Relaxed structures from a DFT study of these cases:
- a 2-atom Sb cluster on bare AlN(10-10)
- a single Sb adatom on bare AlN(10-10)
- a 3-atom Sb cluster on bare AlN(10-10)
- a 4-atom Sb cluster on bare AlN(10-10)

They can include metastable forms and reference structures, such as a clean host or a free molecule. Learned potentials proposed many of the starting structures, and made any amorphous part.

A slab (Al48N48Sb4), relaxed in rev-vdW-DF2 with the first 48 atoms held:
100
Lattice="10.556 0 0 -4.6852 8.7729 0 0 0 27.4" pbc="T T F"
N 8.3 0.931 2
N 0.482 2.393 2
N 3.22 3.856 2
N 5.958 5.318 2
N -1.861 6.78 2
N 0.877 8.242 2
Al 1.306 0.851 2.201
Al 4.044 2.313 2.201
Al 6.782 3.775 2.201
Al -1.037 5.237 2.201
Al 1.701 6.699 2.201
Al 4.439 8.161 2.201
Al 6.656 0.716 2.763
N 3.024 0.928 2.84
Al -1.162 2.178 2.763
N 5.762 2.39 2.84
Al 1.576 3.64 2.763
N -2.057 3.853 2.84
Al 4.313 5.102 2.763
N 0.681 5.315 2.84
Al -3.505 6.564 2.763
N 3.419 6.777 2.84
Al -0.767 8.026 2.763
N -4.399 8.239 2.84
N 6.92 0.221 4.64
N -0.898 1.683 4.64
N 1.84 3.146 4.64
N 4.577 4.608 4.64
N -3.241 6.07 4.64
N -0.503 7.532 4.64
Al -0.01 0.019 4.68
Al 2.728 1.482 4.68
Al 5.466 2.944 4.68
Al -2.352 4.406 4.68
Al 0.386 5.868 4.68
Al 3.124 7.33 4.68
Al 5.277 0.003 5.512
N 1.644 0.218 5.535
Al 8.015 1.465 5.512
N 4.381 1.681 5.535
Al 0.197 2.927 5.512
N 7.119 3.143 5.535
Al 2.935 4.389 5.512
N -0.699 4.605 5.535
Al 5.672 5.852 5.512
N 2.039 6.067 5.535
Al -2.146 7.314 5.512
N 4.776 7.529 5.535
N 8.285 0.951 7.335
Al 4.104 2.206 7.342
N 0.475 2.417 7.335
N 3.219 3.882 7.321
N 5.951 5.347 7.334
Al 1.756 6.59 7.342
N -1.881 6.801 7.334
N 0.855 8.257 7.321
Al 1.369 0.731 7.359
Al 6.84 3.673 7.351
Al -0.985 5.131 7.351
Al 4.504 8.043 7.359
Al 6.627 0.722 8.207
N 3.022 0.968 8.238
Al -1.166 2.186 8.207
N 5.755 2.41 8.245
Al 1.586 3.667 8.207
Al 4.301 5.139 8.233
N 0.668 5.331 8.245
N 3.387 6.801 8.238
Al -0.791 8.057 8.232
N -2.062 3.863 8.274
Al -3.528 6.608 8.259
N -4.422 8.282 8.255
N 6.914 0.198 10.021
Al 5.44 2.937 10.04
N 1.863 3.138 10.021
N 4.569 4.601 10.018
Al 0.406 5.886 10.04
N -0.493 7.535 10.018
Al 2.719 1.409 10.08
N -0.892 1.671 10.083
Al -2.362 4.424 10.074
N -3.237 6.064 10.057
Al 3.189 7.298 10.08
Al -4.651 8.71 10.16
Al 7.965 1.491 10.743
Al 0.203 2.983 10.743
N 1.67 0.2 10.927
N 4.777 7.497 10.927
N 4.401 1.655 10.955
N 7.113 3.111 10.959
Al 2.961 4.37 10.995
N -0.67 4.592 10.96
Al 5.641 5.885 10.984
N 2.049 6.036 10.954
Al -2.156 7.358 10.984
Al 0.593 8.743 10.995
Sb 3.865 2.59 12.878
Sb 6.463 4.009 12.901
Sb -1.054 5.632 12.901
Sb 1.57 7.002 12.878

A slab (Al48N48Sb4), relaxed in PBEsol with the first 48 atoms held:
100
Lattice="10.556 0 0 -4.6852 8.7729 0 0 0 27.4" pbc="T T F"
N 8.3 0.931 2
N 0.482 2.393 2
N 3.22 3.856 2
N 5.958 5.318 2
N -1.861 6.78 2
N 0.877 8.242 2
Al 1.306 0.851 2.201
Al 4.044 2.313 2.201
Al 6.782 3.775 2.201
Al -1.037 5.237 2.201
Al 1.701 6.699 2.201
Al 4.439 8.161 2.201
Al 6.656 0.716 2.763
N 3.024 0.928 2.84
Al -1.162 2.178 2.763
N 5.762 2.39 2.84
Al 1.576 3.64 2.763
N -2.057 3.853 2.84
Al 4.313 5.102 2.763
N 0.681 5.315 2.84
Al -3.505 6.564 2.763
N 3.419 6.777 2.84
Al -0.767 8.026 2.763
N -4.399 8.239 2.84
N 6.92 0.221 4.64
N -0.898 1.683 4.64
N 1.84 3.146 4.64
N 4.577 4.608 4.64
N -3.241 6.07 4.64
N -0.503 7.532 4.64
Al -0.01 0.019 4.68
Al 2.728 1.482 4.68
Al 5.466 2.944 4.68
Al -2.352 4.406 4.68
Al 0.386 5.868 4.68
Al 3.124 7.33 4.68
Al 5.277 0.003 5.512
N 1.644 0.218 5.535
Al 8.015 1.465 5.512
N 4.381 1.681 5.535
Al 0.197 2.927 5.512
N 7.119 3.143 5.535
Al 2.935 4.389 5.512
N -0.699 4.605 5.535
Al 5.672 5.852 5.512
N 2.039 6.067 5.535
Al -2.146 7.314 5.512
N 4.776 7.529 5.535
Al 1.365 0.74 7.336
N 8.293 0.953 7.334
Al 4.107 2.196 7.35
N 0.471 2.414 7.323
N 3.206 3.874 7.334
Al -0.976 5.123 7.348
N 5.948 5.343 7.33
N -1.87 6.797 7.316
Al 4.501 8.044 7.35
N 0.861 8.264 7.33
Al 6.842 3.661 7.353
Al 1.763 6.586 7.353
Al 6.636 0.746 8.196
N 3.001 0.941 8.227
Al -1.176 2.224 8.198
N 5.745 2.416 8.236
Al 1.545 3.677 8.198
N -2.073 3.884 8.229
Al 4.299 5.135 8.196
N 0.664 5.346 8.229
Al -3.501 6.591 8.207
N 3.407 6.805 8.236
Al -0.791 8.038 8.207
N -4.397 8.265 8.227
N 6.93 0.196 10.045
Al 2.782 1.463 10.045
N -0.873 1.659 10.025
N 1.846 3.111 10.026
N 4.593 4.585 10.045
N -3.22 6.072 10.021
N -0.516 7.516 10.022
Al 5.847 8.737 10.044
Al 5.489 2.907 10.116
Al -2.332 4.382 10.102
Al 0.395 5.838 10.103
Al 3.142 7.291 10.116
Al 5.205 0.098 10.69
Al 7.96 1.586 10.67
Al 2.865 4.502 10.67
Al 5.634 5.964 10.691
Al 0.145 3.024 10.805
N 1.652 0.202 10.926
N 4.384 1.66 10.892
N 7.132 3.133 10.89
N -0.693 4.593 10.891
N 2.04 6.051 10.89
N 4.792 7.516 10.892
Al -2.135 7.293 10.963
Sb 1.176 1.092 12.772
Sb -1.696 6.451 13.452
Sb 3.196 0.299 14.579
Sb -3.997 7.739 14.565

A slab (Al48N48Sb4), relaxed in rev-vdW-DF2 with the first 48 atoms held:
100
Lattice="10.556 0 0 -4.6852 8.7729 0 0 0 27.4" pbc="T T F"
N 8.3 0.931 2
N 0.482 2.393 2
N 3.22 3.856 2
N 5.958 5.318 2
N -1.861 6.78 2
N 0.877 8.242 2
Al 1.306 0.851 2.201
Al 4.044 2.313 2.201
Al 6.782 3.775 2.201
Al -1.037 5.237 2.201
Al 1.701 6.699 2.201
Al 4.439 8.161 2.201
Al 6.656 0.716 2.763
N 3.024 0.928 2.84
Al -1.162 2.178 2.763
N 5.762 2.39 2.84
Al 1.576 3.64 2.763
N -2.057 3.853 2.84
Al 4.313 5.102 2.763
N 0.681 5.315 2.84
Al -3.505 6.564 2.763
N 3.419 6.777 2.84
Al -0.767 8.026 2.763
N -4.399 8.239 2.84
N 6.92 0.221 4.64
N -0.898 1.683 4.64
N 1.84 3.146 4.64
N 4.577 4.608 4.64
N -3.241 6.07 4.64
N -0.503 7.532 4.64
Al -0.01 0.019 4.68
Al 2.728 1.482 4.68
Al 5.466 2.944 4.68
Al -2.352 4.406 4.68
Al 0.386 5.868 4.68
Al 3.124 7.33 4.68
Al 5.277 0.003 5.512
N 1.644 0.218 5.535
Al 8.015 1.465 5.512
N 4.381 1.681 5.535
Al 0.197 2.927 5.512
N 7.119 3.143 5.535
Al 2.935 4.389 5.512
N -0.699 4.605 5.535
Al 5.672 5.852 5.512
N 2.039 6.067 5.535
Al -2.146 7.314 5.512
N 4.776 7.529 5.535
Al 1.366 0.738 7.344
N 8.293 0.953 7.339
N 0.472 2.413 7.329
N 3.206 3.874 7.339
N 5.948 5.343 7.336
N -1.87 6.797 7.322
N 0.861 8.264 7.336
Al 4.107 2.195 7.356
Al 6.842 3.66 7.359
Al -0.975 5.122 7.354
Al 1.763 6.585 7.359
Al 4.501 8.043 7.356
Al 6.637 0.746 8.208
N 3.001 0.943 8.241
Al -1.176 2.222 8.21
N 5.745 2.416 8.249
Al 1.547 3.676 8.21
N -2.073 3.883 8.242
Al 4.299 5.135 8.208
N 0.665 5.345 8.242
Al -3.501 6.591 8.219
N 3.407 6.805 8.249
Al -0.791 8.038 8.22
N -4.399 8.266 8.241
N -0.873 1.657 10.043
N 1.848 3.11 10.043
N -3.222 6.069 10.039
N -0.513 7.516 10.04
N 6.932 0.195 10.061
Al 2.78 1.458 10.066
Al 5.489 2.906 10.137
Al -2.333 4.381 10.119
N 4.593 4.584 10.061
Al 0.396 5.838 10.12
Al 3.142 7.29 10.137
Al 5.852 8.736 10.066
Al 5.21 0.093 10.724
Al 7.965 1.578 10.709
Al 2.869 4.494 10.709
Al 5.635 5.957 10.725
Al 0.148 3.019 10.831
N 4.385 1.657 10.912
N 7.135 3.129 10.911
N -0.691 4.589 10.905
N 2.042 6.046 10.911
N 4.794 7.513 10.912
N 1.652 0.203 10.96
Al -2.134 7.291 10.988
Sb 1.173 1.098 12.829
Sb -1.675 6.417 13.473
Sb 3.225 0.286 14.634
Sb -3.997 7.71 14.623
